Relaxed structures: amorphous SiO2/HfO2 with an oxide layer of 75% Cs and 25% Rb

Each slab has the added oxide between SiO2 below and HfO2 above. Learned potentials melted, quenched and relaxed it. DFT then relaxed only its middle, for up to 12 steps.

A slab (Cs6Hf24O100Rb2Si24), relaxed in r2SCAN:
156
Lattice="10.5 0 0 0 10.5 0 0 0 30" pbc="T T F"
O 3.533 9.895 5.12
O 1.272 0.677 5.209
O 3.287 2.171 5.176
O 3.229 7.18 5.469
O 9.991 2.781 5.563
Si 2.821 0.724 5.723
O 2.45 4.68 5.686
O 9.232 0.253 5.912
O 5.011 3.895 5.863
Si 0.002 1.269 5.97
O 7.404 2.807 6.019
Si 3.462 3.5 6.082
Si 3.416 8.642 6.15
Si 2.376 6.126 6.38
Si 8.826 3.444 6.49
O 0.836 6.633 6.543
O 8.62 5.064 6.589
Si 6.089 3.212 6.867
O 1.993 8.897 6.946
O 7.237 9.408 7.037
O 4.726 8.61 7.083
Si 8.752 9.887 7.211
O 3.221 0.674 7.329
O 6.768 6.92 7.283
O 9.786 8.64 7.384
O 0.48 1.343 7.529
Si 0.744 7.982 7.473
O 5.498 1.942 7.689
O 3.233 3.182 7.682
Si 7.53 5.58 7.705
Si 6.188 8.374 7.701
O 6.457 4.384 7.918
O 3.021 6.167 7.895
O 9.069 2.975 8.032
Si 3.953 1.817 8.231
O 8.807 0.345 8.53
Si 9.789 1.639 8.589
O 8.501 5.734 8.982
O 1.072 7.567 9.011
Si 2.496 6.815 9.329
O 6.083 8.355 9.327
O 3.947 2.098 9.836
O 3.508 7.991 9.825
O 10.381 1.451 10.037
Si 8.478 5.248 10.511
O 2.267 5.692 10.455
Si 4.947 8.317 10.524
O 8.238 3.675 10.798
O 0.684 3.571 10.997
Cs 9.092 9.073 10.983
O 5.282 4.257 11.116
O 7.221 6.062 11.091
Si 4.254 2.944 11.233
O 9.764 5.925 11.196
O 5.093 9.802 11.167
O 7.106 1.315 11.318
Si 0.388 2.019 11.482
Si 1.751 4.619 11.574
O 5.04 7.06 11.601
Si 5.858 5.642 11.81
Si 8.013 2.524 11.946
O 3.035 3.714 11.984
Si 5.844 0.51 12.082
O 1.487 1.226 12.228
O 4.779 1.772 12.214
O 9.479 1.983 12.362
Si 10.103 6.103 12.801
O 1.093 5.346 12.877
O 7.396 3.139 13.322
O 10.168 7.597 13.259
O 6.229 5.395 13.38
O 6.334 10.4 13.413
O 8.965 5.215 13.62
Cs 2.131 9.433 13.656
Si 7.515 4.592 14.117
Cs 8.823 9.832 14.791
Cs 4.194 2.992 14.981
Cs 0.218 2.614 15.367
Cs 4.46 6.615 15.486
O 7.365 4.501 15.689
Rb 5.071 10.084 15.706
Rb 0.089 6.469 15.937
O 2.5 1.027 16.102
O 7.024 8.142 16.06
O 1.993 4.54 16.372
O 2.128 8.152 16.357
O 6.117 6.161 17.803
O 6.402 2.636 17.91
O 8.686 6.266 17.947
Hf 7.363 8.017 17.884
O 8.886 9.778 17.946
Hf 2.606 1.043 17.987
O 3.772 2.83 17.972
O 8.9 2.822 17.963
Hf 7.371 4.538 18.008
O 3.804 9.793 18.021
O 6.418 10.033 18.01
Hf 2.389 4.37 18.2
O 3.303 6.304 18.218
Hf 2.406 8.262 18.207
Hf 7.607 1.075 18.503
O 1.232 2.474 18.54
O 1.307 10.132 18.725
O 0.592 7.738 18.988
O 0.673 4.825 19.231
Hf 10.108 2.991 19.521
Hf 4.884 6.277 19.505
O 6.059 8.007 19.529
Hf 10.085 9.594 19.5
Hf 5.03 2.783 19.575
O 6.135 4.524 19.64
Hf 9.84 6.299 19.591
Hf 5.055 9.809 19.595
O 9.158 1.047 19.952
O 3.708 1.065 19.984
O 6.315 1.097 20
O 3.638 4.47 20.043
O 8.737 4.528 19.988
O 8.796 8.048 20.07
O 3.614 8.115 20.053
O 4.797 2.797 21.678
O 10.049 2.792 21.694
O 4.798 6.299 21.674
O 10.049 6.294 21.695
O 4.796 9.8 21.678
O 10.047 9.79 21.692
O 2.271 2.797 21.876
O 7.523 2.8 21.883
O 2.268 6.297 21.872
O 7.525 6.302 21.883
O 2.269 9.794 21.873
O 7.521 9.803 21.884
Hf 3.388 1.046 22.159
Hf 8.639 1.05 22.179
Hf 3.387 4.549 22.159
Hf 8.64 4.55 22.179
Hf 3.387 8.047 22.157
Hf 8.639 8.053 22.177
Hf 0.808 2.794 23.273
Hf 6.049 2.801 23.266
Hf 0.807 6.295 23.273
Hf 6.049 6.302 23.263
Hf 0.807 9.793 23.272
Hf 6.048 9.802 23.266
O 10.017 1.044 23.647
O 4.758 1.053 23.634
O 4.756 4.554 23.633
O 4.757 8.051 23.631
O 1.958 1.043 23.691
O 7.199 1.053 23.701
O 1.955 4.548 23.691
O 10.012 4.542 23.652
O 7.197 4.552 23.696
O 1.956 8.042 23.691
O 7.197 8.053 23.697
O 10.012 8.05 23.651

A slab (Cs6Hf24O100Rb2Si24), relaxed in r2SCAN:
156
Lattice="10.5 0 0 0 10.5 0 0 0 30" pbc="T T F"
O 6.418 1.572 5.157
O 6.151 4.342 5.183
O 4.098 6.416 5.158
O 1.29 6.825 5.202
O 8.534 3.008 5.33
O 9.166 7.465 5.302
O 7.341 9.453 5.464
O 0.769 2.7 5.729
Si 6.956 3.012 5.726
O 6.619 6.899 5.734
O 4.811 10.078 5.722
O 10.021 4.987 5.792
Si 5.498 5.743 5.79
Si 6.309 0.128 5.916
Si 10.364 6.546 5.932
Si 2.75 7.057 5.897
Si 7.791 7.989 6.017
Si 9.867 3.431 6.137
O 2.774 8.665 6.128
O 2.642 0.963 6.187
Si 3.431 10.082 6.551
Si 2.055 2.389 6.685
O 3.116 3.634 6.705
O 5.06 5.32 7.297
O 2.64 6.227 7.291
O 6.863 2.955 7.359
O 6.517 0.387 7.501
O 10.346 6.828 7.543
Si 3.524 4.917 7.65
O 8.091 8.083 7.624
O 9.66 3.035 7.712
O 1.585 2.335 8.243
O 3.594 10.123 8.157
Si 6.589 1.735 8.387
Si 9.029 7.041 8.463
O 8.13 5.674 8.637
Si 0.189 2.763 8.926
O 4.583 7.558 9.037
O 5.203 1.879 9.272
O 3.422 5.015 9.28
Si 3.946 9.048 9.302
O 7.739 1.437 9.509
O 0.144 4.138 9.802
O 9.777 7.479 9.854
O 10.418 1.566 9.971
Si 4.343 6.209 9.966
O 2.516 8.775 10.002
O 5.714 5.34 10.143
Si 7.32 5.567 10.103
O 4.94 9.88 10.246
Si 4.912 0.964 10.615
O 7.632 9.524 10.732
O 8.124 4.338 10.846
Si 7.636 0.609 10.927
O 7.437 6.955 10.875
Si 9.733 4.319 11.146
O 3.512 1.273 11.347
O 3.597 6.811 11.328
Si 10.116 7.278 11.436
Si 2.584 8.145 11.486
O 6.221 1.139 11.586
Si 10.324 1.541 11.589
Si 7.527 8.293 11.845
O 8.867 0.936 11.941
O 10.098 5.699 11.859
O 1.121 7.654 11.882
O 10.227 3.101 12.116
O 1.071 0.764 12.223
O 9.115 8.131 12.354
O 2.967 9.359 12.495
Si 2.685 0.502 12.597
O 6.465 8.412 12.958
Cs 2.648 4.051 13.219
O 3.076 1.131 13.964
Rb 5.916 0.108 14.473
Cs 10.399 9.857 14.94
Cs 6.929 6.454 15.642
O 7.947 9.752 15.96
Cs 2.854 2.816 16.85
Cs 8.131 2.795 16.796
Cs 3.247 9.702 17.001
O 0.653 0.615 17.294
O 5.712 4.321 17.295
O 0.807 4.398 17.626
O 6.058 0.705 17.838
O 6.4 7.946 17.818
Hf 7.352 9.68 17.787
Rb 0.527 7.728 18.522
O 9.024 9.851 19.042
Hf 0.193 0.742 19.14
O 9.431 2.488 19.245
Hf 5.481 4.348 19.164
O 4.226 2.577 19.343
O 4.244 6.068 19.318
Hf 0.259 4.115 19.395
O 9.625 5.788 19.394
O 4.162 9.113 19.385
Hf 5.684 7.652 19.742
O 1.443 2.247 19.802
O 6.75 2.804 19.835
O 6.813 5.697 19.848
O 6.555 9.612 19.799
Hf 5.65 1.004 19.861
O 1.549 10.03 19.851
O 1.848 4.52 20.671
O 1.937 7.551 20.781
Hf 3.015 2.696 20.934
Hf 2.967 9.255 20.925
Hf 8.377 2.377 21.006
Hf 3.118 6.032 21.009
Hf 8.492 6.16 20.953
Hf 8.235 9.511 21.02
O 7.154 7.752 21.145
O 4.086 0.801 21.307
O 7.067 0.829 21.343
O 9.63 0.741 21.373
O 4.349 4.242 21.434
O 9.324 4.198 21.445
O 9.578 7.863 21.438
O 4.443 7.679 21.502
O 3.156 2.506 23.099
O 8.406 2.506 23.102
O 3.156 6.009 23.099
O 8.406 6.007 23.101
O 3.157 9.506 23.099
O 8.406 9.505 23.101
O 0.433 2.504 23.301
O 5.685 2.506 23.297
O 0.434 6.003 23.299
O 5.685 6.005 23.296
O 0.434 9.504 23.298
O 5.684 9.506 23.295
Hf 4.573 0.757 23.583
Hf 9.823 0.752 23.586
Hf 4.573 4.256 23.582
Hf 9.822 4.253 23.587
Hf 4.572 7.755 23.581
Hf 9.822 7.753 23.586
Hf 1.909 2.503 24.686
Hf 7.158 2.504 24.686
Hf 1.909 6.002 24.686
Hf 7.159 6.005 24.686
Hf 1.91 9.502 24.685
Hf 7.158 9.505 24.685
O 0.764 0.752 25.111
O 3.206 0.755 25.055
O 6.013 0.756 25.108
O 8.455 0.754 25.059
O 0.764 4.253 25.114
O 3.205 4.255 25.054
O 6.013 4.256 25.11
O 8.454 4.256 25.06
O 0.766 7.753 25.111
O 3.206 7.756 25.057
O 6.014 7.756 25.108
O 8.455 7.756 25.061

A slab (Cs6Hf24O100Rb2Si24), relaxed in r2SCAN:
156
Lattice="10.5 0 0 0 10.5 0 0 0 30" pbc="T T F"
O 2.559 4.74 5.118
O 4.433 6.752 5.132
O 5.259 4.156 5.188
O 10.474 4.151 5.455
Si 4.066 5.213 5.566
O 2.59 8.597 5.565
O 5.133 9.379 5.628
O 5.955 1.586 5.673
O 10.284 9.016 5.843
O 7.864 3.404 5.866
Si 4.122 8.143 5.971
Si 6.244 3.152 6.052
Si 1.242 4.993 6.07
O 0.971 6.608 6.101
O 7.634 10.082 6.129
Si 6.064 0.06 6.286
Si 1.165 8.214 6.272
Si 9.262 3.897 6.53
Si 8.955 9.348 6.768
O 3.843 5.244 7.165
O 9.126 5.378 7.172
O 8.441 7.936 7.342
O 5.896 3.523 7.598
O 1.379 4.453 7.621
O 4.256 7.725 7.569
O 9.848 2.943 7.744
O 5.434 0.229 7.786
O 1.408 8.662 7.805
O 6.817 6.023 7.946
Si 8.358 6.497 8.022
O 9.446 10.3 7.982
Si 3.867 6.323 8.359
Si 0.545 3.571 8.719
Si 6.134 4.733 8.659
O 7.478 1.153 9.108
O 2.467 6.598 9.104
Si 5.905 0.798 9.228
Si 1.719 8.039 9.278
Si 8.818 0.284 9.381
O 1.774 2.709 9.442
O 4.83 5.477 9.366
O 8.884 6.383 9.549
O 5.243 2.13 9.917
O 7.118 4.526 9.923
O 10.13 3.902 10.039
O 2.79 8.978 10.043
O 9.882 1.199 10.18
O 8.334 9.489 10.218
O 0.462 7.913 10.273
O 5.577 10.097 10.267
Si 7.864 5.793 10.682
Si 2.186 2.306 10.976
Si 9.927 2.6 11.025
O 2.61 0.768 11.127
O 7.128 7.213 11.102
Si 5.062 2.521 11.504
Si 7.92 8.593 11.491
Si 2.653 9.702 11.474
O 3.51 3.077 11.588
O 0.836 2.547 11.878
O 8.607 2.606 11.915
Si 0.381 7.901 11.945
Si 5.452 10.111 11.879
O 6.078 3.59 12.133
O 8.261 5.144 12.088
O 9.293 8.336 12.31
O 1.353 9.242 12.302
O 4.05 9.388 12.308
O 5.321 1.155 12.377
O 6.809 9.393 12.435
Si 7.656 3.732 12.697
O 0.856 6.643 12.708
Cs 3.575 5.858 13.256
O 7.788 3.575 14.224
Cs 9.276 1.068 14.617
Cs 7.396 7.595 15.323
Cs 4.154 0.89 15.79
O 4.12 5.465 15.986
O 6.864 10.194 16.076
Cs 0.172 4.926 16.443
Rb 7.234 4.185 16.788
O 5.059 2.898 17.397
O 8.654 1.834 17.54
O 2.135 3.201 17.466
Hf 3.699 4.407 17.532
O 9.222 8.854 17.51
Hf 7.915 10.425 17.636
Cs 1.589 8.321 17.689
Rb 5.021 7.743 18.343
O 3.142 5.942 18.746
O 7.338 6.274 18.87
O 10.322 6.512 18.983
O 7.098 9.058 18.98
O 3.481 1.017 19.061
O 10.414 3.69 19.055
O 6.925 0.999 19.187
O 0.123 1.155 19.236
Hf 8.717 7.71 19.228
Hf 5.243 2.252 19.304
Hf 1.662 2.554 19.39
Hf 8.779 2.51 19.537
O 6.814 3.563 19.569
O 3.897 3.658 19.715
O 1.764 9.356 20.345
Hf 0.01 5.266 20.588
Hf 7.119 5.288 20.638
O 8.978 9.256 20.592
Hf 3.284 5.399 20.677
O 5.076 9.261 20.681
Hf 6.867 10.18 20.724
O 1.674 4.038 20.765
Hf 0.118 10.407 20.78
Hf 3.433 10.396 20.755
O 8.821 4.101 20.906
O 5.233 6.097 21.048
O 8.75 1.271 21.149
O 8.692 6.625 21.126
O 1.807 1.325 21.204
O 5.257 1.283 21.176
O 1.688 6.525 21.206
O 3.49 0.112 22.822
O 6.993 0.112 22.822
O 10.492 0.111 22.822
O 3.492 5.363 22.82
O 6.993 5.362 22.819
O 10.49 5.362 22.82
O 3.492 2.638 23.016
O 6.989 2.638 23.014
O 10.492 2.637 23.014
O 3.491 7.889 23.015
O 6.991 7.888 23.014
O 10.491 7.889 23.012
Hf 1.741 1.522 23.305
Hf 5.24 1.523 23.305
Hf 8.74 1.523 23.304
Hf 1.741 6.774 23.302
Hf 5.241 6.774 23.303
Hf 8.74 6.773 23.302
Hf 3.492 4.109 24.404
Hf 6.991 4.109 24.403
Hf 10.492 4.109 24.403
Hf 3.492 9.359 24.405
Hf 6.992 9.359 24.405
Hf 10.491 9.358 24.404
O 1.741 0.153 24.78
O 5.241 0.152 24.779
O 8.742 0.153 24.779
O 1.741 2.962 24.829
O 5.241 2.961 24.832
O 8.74 2.962 24.826
O 1.74 5.403 24.777
O 5.243 5.402 24.776
O 8.74 5.403 24.777
O 1.74 8.211 24.829
O 5.242 8.21 24.831
O 8.742 8.211 24.828

A slab (Cs6Hf24O100Rb2Si24), relaxed in r2SCAN:
156
Lattice="10.5 0 0 0 10.5 0 0 0 30" pbc="T T F"
O 8.712 0.802 5.117
O 0.924 1.578 5.232
O 3.571 0.845 5.284
O 3.072 6.178 5.273
O 9.361 3.34 5.359
O 2.744 3.464 5.373
O 6.132 10.405 5.515
O 8.337 8.736 5.559
Si 9.87 1.815 5.697
O 0.664 5.128 5.68
O 4.128 8.732 5.743
Si 2.43 1.911 5.801
O 8.807 6.131 5.769
Si 2.249 4.91 5.921
Si 7.721 10.218 5.861
Si 4.583 10.281 6.042
Si 9.651 4.77 6.103
Si 3.612 7.319 6.329
Si 8.448 7.494 6.599
O 4.711 6.505 7.207
O 9.931 1.533 7.3
O 7.008 7.413 7.293
O 2.352 7.602 7.339
O 2.51 1.845 7.428
O 2.392 4.998 7.546
O 7.852 10.403 7.473
O 4.439 0.126 7.645
O 9.295 4.494 7.675
O 9.434 7.773 7.877
O 7.606 2.42 7.969
O 6.715 4.896 8.057
Si 6.062 6.389 8.068
Si 8.604 1.15 8.154
Si 3.667 1.329 8.447
Si 7.96 3.932 8.428
Si 2.115 6.365 8.378
O 4.771 2.489 8.823
O 0.665 6.474 9.101
Si 9.869 7.405 9.344
O 9.308 0.815 9.55
O 5.815 6.774 9.608
O 2.95 0.613 9.742
O 3.054 6.328 9.686
O 8.279 4.089 10.025
O 8.658 6.634 10.022
O 10.058 8.775 10.169
Si 5.372 2.735 10.357
O 6.776 1.889 10.51
O 5.296 4.336 10.541
Si 9.813 10.273 10.682
Si 5.585 5.883 10.946
O 2.65 8.627 10.854
Cs 1.301 3.347 11.018
Si 8.44 5.392 11.033
Si 2.397 10.217 11.019
O 0.814 0.17 11.208
Si 2.867 7.021 11.168
O 4.421 2.192 11.553
O 8.549 10.461 11.705
Si 7.22 0.944 11.81
O 7.006 5.777 11.761
O 4.37 6.601 11.776
O 5.872 0.014 11.994
O 9.705 5.239 11.962
O 1.654 6.431 12.011
O 3.18 0.148 12.376
Si 4.602 0.901 12.576
O 7.376 1.935 13.055
Si 0.393 5.827 13.102
O 0.991 4.478 13.681
O 10.239 6.99 13.929
Rb 7.771 8.2 13.911
O 4.997 1.388 14.042
Cs 3.848 4.537 14.29
Si 6.646 1.523 14.542
O 7.206 0.137 15.002
O 6.759 2.838 15.443
Cs 10.307 1.9 15.664
O 4.384 6.938 16.389
O 2.027 1.096 16.934
O 4.421 3.84 16.895
Cs 9.731 5.495 16.958
Cs 1.897 8.449 17.229
Rb 5.615 9.561 17.181
Hf 6.192 3.223 17.388
Hf 4.259 5.656 17.742
O 6.841 4.983 17.979
O 7.034 1.587 18.053
O 2.343 5.517 18.103
Hf 2.399 1.159 18.78
Cs 8.799 9.272 18.983
O 3.882 10.381 18.97
O 0.128 3.275 19.372
O 0.962 10.371 19.382
O 5.477 3.256 19.532
O 0.287 6.391 19.511
O 4.963 6.376 19.534
O 2.8 3.028 19.598
Hf 1.479 4.718 19.738
O 6.32 10.194 19.961
Hf 6.886 1.59 20.057
Hf 6.698 5.127 20.075
O 8.015 6.554 20.43
O 8.71 1.159 20.488
O 7.87 3.608 20.623
Hf 4.585 10.046 20.926
O 2.936 8.547 20.971
Hf 9.691 2.776 21.072
Hf 4.106 3.164 21.133
O 2.967 0.873 21.163
O 2.906 5.047 21.157
Hf 9.811 6.614 21.196
Hf 4 6.846 21.283
Hf 1.384 10.072 21.254
O 5.43 1.513 21.605
O 0.131 4.783 21.62
O 5.422 4.837 21.668
O 5.39 8.24 21.713
O 0.207 8.368 21.667
O 0.451 1.328 21.771
O 4.209 3.065 23.333
O 9.463 3.084 23.332
O 4.214 6.555 23.338
O 9.466 6.583 23.331
O 4.208 10.078 23.342
O 9.461 10.072 23.34
O 1.486 3.077 23.534
O 6.738 3.074 23.52
O 1.493 6.577 23.531
O 6.739 6.571 23.522
O 1.487 10.074 23.547
O 6.733 10.075 23.536
Hf 0.374 1.327 23.825
Hf 5.617 1.326 23.822
Hf 0.374 4.829 23.818
Hf 5.618 4.821 23.816
Hf 0.374 8.324 23.829
Hf 5.625 8.32 23.82
Hf 2.958 3.073 24.921
Hf 8.202 3.079 24.913
Hf 2.957 6.569 24.923
Hf 8.207 6.574 24.913
Hf 2.958 10.072 24.93
Hf 8.205 10.076 24.921
O 4.248 1.325 25.299
O 7.055 1.332 25.346
O 9.494 1.333 25.287
O 4.247 4.812 25.293
O 7.053 4.825 25.342
O 9.494 4.833 25.283
O 4.249 8.316 25.287
O 7.058 8.322 25.344
O 9.497 8.325 25.296
O 1.807 1.327 25.355
O 1.804 4.827 25.351
O 1.809 8.319 25.36

A slab (Cs6Hf24O100Rb2Si24), relaxed in r2SCAN:
156
Lattice="10.5 0 0 0 10.5 0 0 0 30" pbc="T T F"
O 4.519 5.859 5.104
O 6.736 7.377 5.243
O 4.384 8.617 5.206
O 4.951 3.143 5.439
O 5.227 0.574 5.641
O 8.844 5.83 5.582
Si 5.155 7.275 5.627
O 8.979 3.137 5.78
O 2.621 10.382 5.893
O 0.638 4.596 6.038
Si 4.517 4.554 6.095
Si 4.161 9.939 6.113
Si 8.043 7.101 6.178
O 9.036 8.365 6.24
O 8.569 0.456 6.287
O 1.422 2.11 6.348
Si 9.541 4.578 6.297
Si 5.426 1.963 6.456
Si 8.461 1.982 6.802
O 3.075 4.313 6.789
Si 1.598 0.597 6.929
Si 1.624 3.633 6.902
O 6.899 2.22 7.021
Si 9.264 9.726 7.077
O 0.322 10.137 7.121
O 5.689 4.797 7.202
O 5.017 7.252 7.254
O 7.51 6.721 7.676
O 4.508 1.939 7.81
O 4.37 9.854 7.752
O 9.303 4.631 7.931
Si 6.006 6.187 7.975
O 9.339 2.092 8.184
O 2.257 0.732 8.407
O 1.1 3.578 8.456
O 8.564 9.489 8.544
Si 3.866 0.668 8.593
Si 10.008 3.449 8.816
O 1.792 8.264 9.225
O 5.715 5.947 9.496
Rb 2.939 5.999 9.581
Si 8.845 9.029 10.045
Cs 6.369 3.285 10.07
O 4.246 0.788 10.176
O 8.751 7.431 10.311
O 9.717 3.484 10.382
Si 1.32 8.813 10.583
O 10.301 9.537 10.551
O 7.59 9.702 10.851
O 2.304 9.97 11.285
Si 3.822 10.413 11.525
O 4.978 9.269 11.612
O 8.213 5.211 11.679
Si 8.274 6.833 11.747
Si 9.595 4.294 11.827
O 1.282 7.739 11.821
O 0.372 5.316 11.868
Si 6.555 9.11 11.966
O 6.873 7.528 12.177
Si 0.484 6.725 12.788
Cs 10.321 0.623 12.88
O 3.849 0.757 12.931
O 9.394 7.228 12.868
O 9.519 3.324 13.056
O 6.937 10.018 13.235
Rb 1.78 3.915 14.011
O 1.108 6.452 14.191
Si 3.816 0.545 14.592
O 2.977 9.664 14.948
Si 6.755 9.93 14.858
O 5.402 0.451 15.077
Cs 7.653 3.189 15.228
O 2.963 1.731 15.287
O 8.171 0.241 15.363
O 6.585 8.518 15.481
O 0.304 9.767 15.501
Si 1.828 9.458 16.121
Si 9.591 0.18 16.227
O 10.246 1.697 16.178
Cs 4.112 6.496 16.246
Cs 9.534 6.966 16.336
Hf 1.603 1.982 16.986
O 1.941 8.134 16.973
O 2.119 0.049 17.335
O 2.279 3.764 17.272
O 9.325 10.057 17.656
Cs 5.771 9.687 18.031
O 0.876 2.22 18.887
O 4.168 5.158 19.032
O 7.491 5.273 19.018
O 3.875 7.78 18.979
O 7.511 2.74 19.148
O 0.433 7.695 19.122
O 7.842 8.03 19.101
Hf 2.248 8.9 19.066
O 4.199 2.652 19.184
O 0.443 4.856 19.222
Hf 2.452 3.952 19.337
Hf 9.46 9.118 19.493
Hf 5.805 4.087 19.579
Hf 9.114 4.17 19.613
O 3.302 10.43 19.825
O 0.797 10.088 19.992
O 9.047 0.344 20.491
O 5.945 0.372 20.536
Hf 4.095 6.703 20.623
Hf 7.45 6.837 20.645
Hf 4.193 1.343 20.709
Hf 0.494 1.377 20.671
Hf 0.598 6.473 20.717
Hf 7.47 1.497 20.757
O 2.356 5.402 20.795
O 5.82 5.486 20.949
O 9.185 5.535 20.991
O 2.268 2.548 21.074
O 9.409 2.799 21.105
O 2.269 7.933 21.063
O 5.838 2.867 21.226
O 5.782 7.951 21.168
O 9.327 8.027 21.22
O 0.566 1.59 22.831
O 4.058 1.588 22.832
O 7.552 1.588 22.832
O 0.562 6.846 22.806
O 4.055 6.841 22.81
O 7.554 6.843 22.807
O 0.562 4.117 23.016
O 4.058 4.114 23.026
O 7.558 4.114 23.021
O 0.564 9.373 23.004
O 4.067 9.371 23.007
O 7.562 9.371 23.005
Hf 2.309 2.999 23.318
Hf 5.807 3 23.319
Hf 9.31 3.002 23.313
Hf 2.314 8.254 23.286
Hf 5.812 8.253 23.288
Hf 9.313 8.256 23.284
Hf 0.565 0.332 24.408
Hf 4.065 0.332 24.411
Hf 7.562 0.332 24.41
Hf 0.561 5.595 24.395
Hf 4.058 5.595 24.402
Hf 7.559 5.594 24.397
O 2.311 1.626 24.792
O 5.807 1.629 24.793
O 9.312 1.628 24.783
O 2.306 4.444 24.838
O 5.81 4.447 24.836
O 9.312 4.447 24.831
O 2.307 6.886 24.763
O 5.807 6.887 24.765
O 9.309 6.886 24.756
O 2.315 9.682 24.822
O 5.816 9.683 24.827
O 9.314 9.684 24.822

A slab (Cs6Hf24O100Rb2Si24), relaxed in r2SCAN:
156
Lattice="10.5 0 0 0 10.5 0 0 0 30" pbc="T T F"
O 10.41 6.859 5.143
O 7.79 6.24 5.153
O 4.939 6.402 5.205
O 6.233 4.165 5.378
O 9.533 4.225 5.484
O 2.525 7.428 5.528
O 0.733 9.463 5.515
O 2.498 0.951 5.693
Si 6.339 5.727 5.708
Si 9.263 5.832 5.736
O 10.414 1.648 5.8
O 7.831 2.153 5.775
O 5.089 1.95 5.937
Si 0.988 7.881 5.864
Si 1.001 0.464 6.141
Si 6.422 2.822 6.246
Si 9.294 2.764 6.209
Si 3.802 6.824 6.32
Si 3.625 1.691 6.605
O 2.949 3.075 7.092
O 6.349 5.993 7.315
O 4.55 7.909 7.285
O 3.467 5.588 7.354
O 9.305 6.053 7.36
O 0.857 7.606 7.466
O 0.977 0.293 7.747
O 1.061 4.887 7.703
O 3.947 0.714 7.838
O 9.174 3.035 7.833
O 6.599 3.22 7.833
O 7.126 8.416 7.79
Si 2.572 4.368 7.966
Si 5.906 7.375 8.02
Si 0.24 6.236 8.096
O 9.079 9.995 8.479
O 6.504 0.295 8.583
Si 7.905 3.385 8.81
Si 7.565 9.588 8.809
Si 0.058 10.396 8.979
Si 4.96 0.62 9.147
O 2.643 3.972 9.524
O 8.034 4.82 9.625
O 5.667 7.096 9.593
O 0.226 6.406 9.676
O 4.492 9.702 9.848
O 10.457 1.183 9.933
O 0.768 9.23 9.854
O 7.917 2.311 10.012
O 4.873 1.748 10.273
O 7.474 8.909 10.324
Si 6.433 7.751 10.845
Si 2.399 3.738 11.114
Si 8.109 5.197 11.212
Si 0.466 6.181 11.24
Si 1.209 9.063 11.395
Si 4.219 9.495 11.421
Si 0.187 1.425 11.497
Si 7.786 2.336 11.625
O 1.231 2.655 11.593
O 1.738 5.219 11.582
O 7.244 6.538 11.582
O 2.772 8.781 11.634
O 3.749 3.31 11.817
O 9.613 5.469 11.773
O 0.535 7.666 11.939
O 5.385 8.411 11.907
O 6.547 1.509 12.135
O 7.6 3.92 12.071
O 0.707 10.465 12.14
O 9.249 1.776 12.203
Si 4.823 1.9 12.209
O 4.144 0.34 12.274
Cs 8.42 9.172 13.56
O 4.825 2.314 13.769
Cs 5.071 5.112 14.192
Cs 0.935 5.261 14.633
Rb 2.828 10.044 14.837
O 9.915 7.723 15.277
O 2.495 7.462 15.934
Cs 10.484 1.89 16.351
Rb 4.774 1.893 16.533
Hf 0.614 7.849 16.748
O 4.49 9.506 16.839
O 0.948 9.866 16.908
O 4.964 5.845 17.139
Cs 8.005 5.112 17.289
O 0.436 5.846 17.325
Hf 3.96 7.631 17.296
Cs 7.851 9.652 17.329
O 5.924 3.484 18.535
O 10.143 3.5 18.573
O 2.783 3.561 18.607
O 5.708 8.264 18.628
O 10.166 8.346 18.561
O 2.798 0.734 18.663
O 2.832 6.154 18.666
O 2.788 8.64 18.726
O 6.173 0.735 18.808
O 9.79 0.755 18.834
Hf 1.125 4.832 18.913
Hf 4.452 4.792 18.899
Hf 0.991 10.118 19.004
Hf 4.532 10.081 19.078
O 8.02 6.392 19.801
Hf 6.12 2.264 20.137
Hf 9.915 2.278 20.154
Hf 2.773 2.138 20.252
O 4.744 6.222 20.303
O 0.833 6.28 20.297
Hf 2.712 7.405 20.327
Hf 6.373 7.47 20.305
Hf 9.622 7.505 20.289
O 1.094 1.038 20.533
O 4.446 1.023 20.583
O 8.011 2.912 20.596
O 1.084 3.577 20.712
O 4.469 3.561 20.69
O 1.07 8.807 20.712
O 4.44 8.799 20.761
O 8.017 8.773 20.757
O 2.765 2.359 22.385
O 6.263 2.358 22.385
O 9.764 2.358 22.386
O 2.762 7.608 22.386
O 6.264 7.608 22.388
O 9.764 7.609 22.388
O 2.767 4.884 22.578
O 6.263 4.883 22.582
O 9.765 4.882 22.585
O 2.765 10.134 22.581
O 6.266 10.133 22.581
O 9.764 10.132 22.586
Hf 1.016 3.77 22.869
Hf 4.515 3.769 22.87
Hf 8.013 3.77 22.87
Hf 1.015 9.019 22.873
Hf 4.514 9.02 22.87
Hf 8.014 9.019 22.875
Hf 2.766 1.106 23.968
Hf 6.265 1.104 23.968
Hf 9.764 1.105 23.97
Hf 2.766 6.354 23.968
Hf 6.264 6.354 23.971
Hf 9.765 6.354 23.971
O 1.015 2.396 24.339
O 4.514 2.397 24.341
O 8.011 2.396 24.341
O 1.015 7.644 24.343
O 4.511 7.647 24.34
O 8.014 7.647 24.346
O 1.018 5.204 24.394
O 4.515 5.207 24.397
O 8.013 5.207 24.395
O 1.015 10.457 24.395
O 4.516 10.457 24.395
O 8.014 10.457 24.399
